Relaxed structures from a DFT study of iPrOH adsorbed on bare Rh(111)

They can include metastable forms and reference structures, such as a clean host or a free molecule. Learned potentials proposed many of the starting structures, and made any amorphous part.

A slab (C3H8ORh64), relaxed in r2SCAN+rVV10 with the first 32 atoms held:
76
Lattice="10.7142 0 0 -5.3571 9.2788 0 0 0 27" pbc="T T F"
Rh 0 1.546 5
Rh 2.679 1.546 5
Rh 5.357 1.546 5
Rh 8.036 1.546 5
Rh -1.339 3.866 5
Rh 1.339 3.866 5
Rh 4.018 3.866 5
Rh 6.696 3.866 5
Rh -2.679 6.186 5
Rh 0 6.186 5
Rh 2.679 6.186 5
Rh 5.357 6.186 5
Rh -4.018 8.506 5
Rh -1.339 8.506 5
Rh 1.339 8.506 5
Rh 4.018 8.506 5
Rh 1.339 0.773 7.187
Rh 4.018 0.773 7.187
Rh 6.696 0.773 7.187
Rh 9.375 0.773 7.187
Rh 0 3.093 7.187
Rh 2.679 3.093 7.187
Rh 5.357 3.093 7.187
Rh 8.036 3.093 7.187
Rh -1.339 5.413 7.187
Rh 1.339 5.413 7.187
Rh 4.018 5.413 7.187
Rh 6.696 5.413 7.187
Rh -2.679 7.732 7.187
Rh 0 7.732 7.187
Rh 2.679 7.732 7.187
Rh 5.357 7.732 7.187
Rh 2.676 0.002 9.334
Rh 10.706 0.002 9.336
Rh 1.334 2.322 9.335
Rh 4.015 2.32 9.335
Rh 6.692 2.32 9.335
Rh 9.369 2.32 9.335
Rh -0.003 4.641 9.331
Rh 2.672 4.641 9.331
Rh 5.352 4.643 9.337
Rh 8.031 4.642 9.336
Rh -1.342 6.962 9.334
Rh 4.01 6.963 9.336
Rh 6.691 6.962 9.338
Rh 1.334 6.967 9.352
Rh 0 9.278 9.35
Rh 2.664 9.275 9.359
Rh -0.005 1.551 11.491
Rh 2.666 1.553 11.489
Rh 5.343 1.573 11.488
Rh 8.037 1.563 11.485
Rh -1.346 3.872 11.492
Rh 1.331 3.869 11.492
Rh 4.007 3.874 11.49
Rh 6.691 3.875 11.49
Rh -2.686 6.188 11.492
Rh -0.014 6.174 11.481
Rh 2.682 6.174 11.485
Rh 5.351 6.19 11.493
Rh -4.026 8.51 11.49
Rh -1.363 8.507 11.488
Rh 4.024 8.509 11.489
Rh 1.335 8.516 11.562
H 1.39 7.383 13.819
O 1.264 8.344 13.772
H -0.809 8.511 13.784
H 5.641 1.469 13.925
C 0.033 8.682 14.484
C 5.473 0.866 14.83
H 4.537 1.2 15.279
H -0.17 6.719 15.355
H 6.298 1.057 15.519
C -0.112 7.764 15.675
H -1.032 7.997 16.212
H 0.731 7.883 16.359

A slab (C3H8ORh64), relaxed in r2SCAN+rVV10 with the first 32 atoms held:
76
Lattice="10.7142 0 0 -5.3571 9.2788 0 0 0 27" pbc="T T F"
Rh 0 1.546 5
Rh 2.679 1.546 5
Rh 5.357 1.546 5
Rh 8.036 1.546 5
Rh -1.339 3.866 5
Rh 1.339 3.866 5
Rh 4.018 3.866 5
Rh 6.696 3.866 5
Rh -2.679 6.186 5
Rh 0 6.186 5
Rh 2.679 6.186 5
Rh 5.357 6.186 5
Rh -4.018 8.506 5
Rh -1.339 8.506 5
Rh 1.339 8.506 5
Rh 4.018 8.506 5
Rh 1.339 0.773 7.187
Rh 4.018 0.773 7.187
Rh 6.696 0.773 7.187
Rh 9.375 0.773 7.187
Rh 0 3.093 7.187
Rh 2.679 3.093 7.187
Rh 5.357 3.093 7.187
Rh 8.036 3.093 7.187
Rh -1.339 5.413 7.187
Rh 1.339 5.413 7.187
Rh 4.018 5.413 7.187
Rh 6.696 5.413 7.187
Rh -2.679 7.732 7.187
Rh 0 7.732 7.187
Rh 2.679 7.732 7.187
Rh 5.357 7.732 7.187
Rh 2.674 0.002 9.331
Rh 5.352 -0.001 9.335
Rh 8.029 0.001 9.335
Rh 10.709 0.002 9.336
Rh 1.333 2.324 9.336
Rh 4.013 2.322 9.337
Rh 6.691 2.322 9.338
Rh 9.371 2.324 9.335
Rh -2.681 4.644 9.334
Rh 2.672 4.643 9.335
Rh 5.352 4.642 9.336
Rh 4.01 6.962 9.336
Rh 6.693 6.962 9.331
Rh -0.005 4.648 9.35
Rh -1.34 6.959 9.352
Rh 1.325 6.956 9.359
Rh -0.009 1.547 11.49
Rh 2.672 1.546 11.489
Rh 5.351 1.551 11.493
Rh 8.028 1.551 11.492
Rh -1.355 3.861 11.485
Rh 1.347 3.853 11.489
Rh 4.017 3.869 11.49
Rh 6.687 3.87 11.492
Rh -2.708 6.192 11.483
Rh 2.69 6.192 11.487
Rh 5.351 6.191 11.49
Rh -4.027 8.511 11.491
Rh -1.355 8.527 11.486
Rh 1.336 8.519 11.486
Rh 4.011 8.512 11.491
Rh 0.002 6.186 11.562
H -1.093 4.366 13.815
O -0.17 6.229 13.77
H -0.932 6.828 13.823
H 1.391 4.15 13.904
C -0.497 5.003 14.498
C 0.808 4.324 14.821
H 0.623 3.354 15.284
H -2.261 5.848 15.409
H 1.411 4.94 15.491
C -1.329 5.36 15.707
H -1.589 4.456 16.258
H -0.775 6.026 16.372

A slab (C3H8ORh64), relaxed in r2SCAN+rVV10 with the first 32 atoms held:
76
Lattice="10.7142 0 0 -5.3571 9.2788 0 0 0 27" pbc="T T F"
Rh 0 1.546 5
Rh 2.679 1.546 5
Rh 5.357 1.546 5
Rh 8.036 1.546 5
Rh -1.339 3.866 5
Rh 1.339 3.866 5
Rh 4.018 3.866 5
Rh 6.696 3.866 5
Rh -2.679 6.186 5
Rh 0 6.186 5
Rh 2.679 6.186 5
Rh 5.357 6.186 5
Rh -4.018 8.506 5
Rh -1.339 8.506 5
Rh 1.339 8.506 5
Rh 4.018 8.506 5
Rh 1.339 0.773 7.187
Rh 4.018 0.773 7.187
Rh 6.696 0.773 7.187
Rh 9.375 0.773 7.187
Rh 0 3.093 7.187
Rh 2.679 3.093 7.187
Rh 5.357 3.093 7.187
Rh 8.036 3.093 7.187
Rh -1.339 5.413 7.187
Rh 1.339 5.413 7.187
Rh 4.018 5.413 7.187
Rh 6.696 5.413 7.187
Rh -2.679 7.732 7.187
Rh 0 7.732 7.187
Rh 2.679 7.732 7.187
Rh 5.357 7.732 7.187
Rh 2.673 0.001 9.33
Rh 5.352 0.001 9.334
Rh 8.032 0.002 9.331
Rh 10.71 0.002 9.335
Rh -1.343 2.324 9.335
Rh 1.334 2.324 9.335
Rh 4.013 2.323 9.337
Rh 6.691 2.323 9.337
Rh -2.681 4.644 9.336
Rh 2.671 4.644 9.336
Rh 5.352 4.642 9.336
Rh -4.019 6.961 9.335
Rh 4.012 6.962 9.336
Rh -0.006 4.652 9.357
Rh -1.339 6.96 9.353
Rh 1.328 6.96 9.35
Rh -0.008 1.546 11.49
Rh 2.673 1.547 11.489
Rh 8.028 1.55 11.492
Rh 5.35 1.551 11.494
Rh 1.34 3.85 11.487
Rh -1.356 3.859 11.485
Rh 4.016 3.868 11.491
Rh 6.687 3.87 11.491
Rh -2.7 6.189 11.489
Rh 2.688 6.193 11.489
Rh 5.351 6.192 11.49
Rh -4.026 8.511 11.491
Rh -1.352 8.526 11.485
Rh 1.336 8.528 11.481
Rh 4.011 8.512 11.491
Rh -0.002 6.183 11.562
H 2.1 6.188 13.813
O 0.027 6.343 13.772
H -0.106 7.303 13.826
H 1.014 3.943 13.916
C 1.249 6.005 14.499
C 1.169 4.538 14.829
H 2.1 4.204 15.287
H 1.427 7.958 15.397
H 0.336 4.337 15.506
C 1.371 6.91 15.702
H 2.284 6.676 16.25
H 0.519 6.777 16.371

A slab (C3H8ORh64), relaxed in r2SCAN+rVV10 with the first 32 atoms held:
76
Lattice="10.7142 0 0 -5.3571 9.2788 0 0 0 27" pbc="T T F"
Rh 0 1.546 5
Rh 2.679 1.546 5
Rh 5.357 1.546 5
Rh 8.036 1.546 5
Rh -1.339 3.866 5
Rh 1.339 3.866 5
Rh 4.018 3.866 5
Rh 6.696 3.866 5
Rh -2.679 6.186 5
Rh 0 6.186 5
Rh 2.679 6.186 5
Rh 5.357 6.186 5
Rh -4.018 8.506 5
Rh -1.339 8.506 5
Rh 1.339 8.506 5
Rh 4.018 8.506 5
Rh 1.339 0.773 7.187
Rh 4.018 0.773 7.187
Rh 6.696 0.773 7.187
Rh 9.375 0.773 7.187
Rh 0 3.093 7.187
Rh 2.679 3.093 7.187
Rh 5.357 3.093 7.187
Rh 8.036 3.093 7.187
Rh -1.339 5.413 7.187
Rh 1.339 5.413 7.187
Rh 4.018 5.413 7.187
Rh 6.696 5.413 7.187
Rh -2.679 7.732 7.187
Rh 0 7.732 7.187
Rh 2.679 7.732 7.187
Rh 5.357 7.732 7.187
Rh 2.676 0 9.335
Rh 5.352 0 9.335
Rh 8.032 0.002 9.331
Rh 10.71 0.002 9.335
Rh -1.342 2.324 9.335
Rh 1.334 2.324 9.335
Rh 4.013 2.323 9.338
Rh 6.692 2.322 9.337
Rh -2.681 4.643 9.335
Rh 2.672 4.644 9.334
Rh 5.353 4.642 9.336
Rh -4.018 6.961 9.335
Rh 4.013 6.963 9.331
Rh -0.004 4.649 9.35
Rh -1.335 6.956 9.359
Rh 1.33 6.96 9.352
Rh -0.007 1.547 11.49
Rh 8.027 1.548 11.492
Rh 2.671 1.55 11.49
Rh 5.35 1.551 11.493
Rh -1.36 3.857 11.486
Rh 1.341 3.858 11.488
Rh 4.013 3.87 11.492
Rh 6.684 3.869 11.49
Rh -2.704 6.191 11.488
Rh 2.693 6.193 11.483
Rh 5.348 6.192 11.491
Rh -4.028 8.512 11.491
Rh -1.352 8.523 11.489
Rh 1.339 8.524 11.483
Rh 4.011 8.511 11.492
Rh -0.013 6.188 11.56
H 1.098 4.375 13.769
O 0.161 6.232 13.77
H 0.911 6.847 13.816
H -1.376 4.146 13.959
C 0.527 5.008 14.48
C -0.758 4.317 14.852
H -0.545 3.345 15.298
H 2.328 5.857 15.309
H -1.335 4.923 15.553
C 1.413 5.364 15.65
H 1.704 4.458 16.183
H 0.888 6.024 16.345

A slab (C3H8ORh64), relaxed in rev-vdW-DF2 with the first 32 atoms held:
76
Lattice="10.7806 0 0 -5.3903 9.3363 0 0 0 27.1674" pbc="T T F"
Rh 0 1.556 5.031
Rh 2.696 1.556 5.031
Rh 5.39 1.556 5.031
Rh 8.086 1.556 5.031
Rh -1.347 3.89 5.031
Rh 1.347 3.89 5.031
Rh 4.043 3.89 5.031
Rh 6.737 3.89 5.031
Rh -2.696 6.224 5.031
Rh 0 6.224 5.031
Rh 2.696 6.224 5.031
Rh 5.39 6.224 5.031
Rh -4.043 8.559 5.031
Rh -1.347 8.559 5.031
Rh 1.347 8.559 5.031
Rh 4.043 8.559 5.031
Rh 1.347 0.778 7.232
Rh 4.043 0.778 7.232
Rh 6.737 0.778 7.232
Rh 9.433 0.778 7.232
Rh 0 3.112 7.232
Rh 2.696 3.112 7.232
Rh 5.39 3.112 7.232
Rh 8.086 3.112 7.232
Rh -1.347 5.447 7.232
Rh 1.347 5.447 7.232
Rh 4.043 5.447 7.232
Rh 6.738 5.447 7.232
Rh -2.696 7.78 7.232
Rh 0 7.78 7.232
Rh 2.696 7.78 7.232
Rh 5.39 7.78 7.232
Rh 2.691 0.003 9.394
Rh 10.772 0.003 9.396
Rh 1.342 2.337 9.396
Rh 4.039 2.335 9.395
Rh 6.733 2.336 9.395
Rh 9.426 2.335 9.395
Rh -0.004 4.671 9.392
Rh 2.688 4.67 9.392
Rh 5.385 4.672 9.397
Rh 8.08 4.671 9.397
Rh -1.351 7.006 9.395
Rh 1.342 7.011 9.411
Rh 4.035 7.007 9.396
Rh 6.732 7.005 9.398
Rh 0 9.335 9.411
Rh 2.68 9.334 9.418
Rh -0.006 1.561 11.563
Rh 2.684 1.562 11.562
Rh 5.376 1.582 11.559
Rh 8.085 1.573 11.557
Rh -1.354 3.896 11.564
Rh 1.34 3.893 11.564
Rh 4.032 3.897 11.562
Rh 6.732 3.899 11.562
Rh -2.703 6.227 11.564
Rh -0.014 6.213 11.553
Rh 2.698 6.213 11.557
Rh 5.384 6.229 11.566
Rh -4.051 8.563 11.562
Rh -1.371 8.56 11.56
Rh 1.343 8.57 11.631
Rh 4.049 8.562 11.56
H 1.445 7.402 13.885
O 1.309 8.375 13.864
H -0.775 8.532 13.918
H 5.688 1.443 14.093
C 0.083 8.69 14.613
C 5.557 0.814 14.994
H -0.092 6.693 15.441
H 4.628 1.128 15.489
H 6.409 0.995 15.666
C -0.036 7.738 15.786
H -0.957 7.952 16.347
H 0.822 7.846 16.467

A slab (C3H8ORh64), relaxed in vdW-DF2 with the first 32 atoms held:
76
Lattice="11.1738 0 0 -5.5869 9.6768 0 0 0 28.1583" pbc="T T F"
Rh 0 1.612 5.215
Rh 2.794 1.612 5.215
Rh 5.587 1.612 5.215
Rh 8.381 1.612 5.215
Rh -1.396 4.032 5.215
Rh 1.396 4.032 5.215
Rh 4.19 4.032 5.215
Rh 6.983 4.032 5.215
Rh -2.794 6.451 5.215
Rh 0 6.451 5.215
Rh 2.794 6.451 5.215
Rh 5.587 6.451 5.215
Rh -4.19 8.871 5.215
Rh -1.396 8.871 5.215
Rh 1.396 8.871 5.215
Rh 4.19 8.871 5.215
Rh 1.396 0.806 7.495
Rh 4.19 0.806 7.495
Rh 6.983 0.806 7.495
Rh 9.777 0.806 7.495
Rh 0 3.226 7.495
Rh 2.794 3.226 7.495
Rh 5.587 3.226 7.495
Rh 8.381 3.226 7.495
Rh -1.396 5.645 7.495
Rh 1.396 5.645 7.495
Rh 4.19 5.645 7.495
Rh 6.983 5.645 7.495
Rh -2.794 8.064 7.495
Rh 0 8.064 7.495
Rh 2.794 8.064 7.495
Rh 5.587 8.064 7.495
Rh 2.79 0.003 9.731
Rh 11.165 0.003 9.734
Rh 1.391 2.422 9.734
Rh 4.187 2.42 9.733
Rh 6.979 2.42 9.733
Rh 9.77 2.42 9.733
Rh -0.004 4.841 9.731
Rh 2.786 4.84 9.729
Rh 5.581 4.842 9.735
Rh 8.375 4.842 9.736
Rh -1.4 7.261 9.732
Rh 4.182 7.263 9.734
Rh 6.978 7.261 9.736
Rh 1.392 7.268 9.754
Rh 0.002 9.674 9.755
Rh 2.777 9.674 9.76
Rh -0.005 1.618 11.983
Rh 2.782 1.619 11.982
Rh 5.57 1.641 11.976
Rh 8.382 1.632 11.976
Rh -1.404 4.038 11.985
Rh 1.389 4.035 11.984
Rh 4.179 4.038 11.983
Rh 6.977 4.041 11.983
Rh -0.016 6.438 11.973
Rh 2.797 6.437 11.976
Rh -2.802 6.454 11.985
Rh 5.58 6.455 11.986
Rh -4.198 8.875 11.983
Rh -1.425 8.872 11.975
Rh 4.2 8.874 11.979
Rh 1.389 8.884 12.065
O 1.435 8.714 14.422
H 1.634 7.761 14.479
H 5.908 1.414 14.721
H -0.649 8.789 14.653
C 0.233 8.996 15.273
C 5.877 0.8 15.627
H 6.765 1.021 16.225
H 4.986 1.08 16.192
H 0.218 7.015 16.17
C 0.248 8.063 16.482
H -0.632 8.249 17.102
H 1.142 8.227 17.089
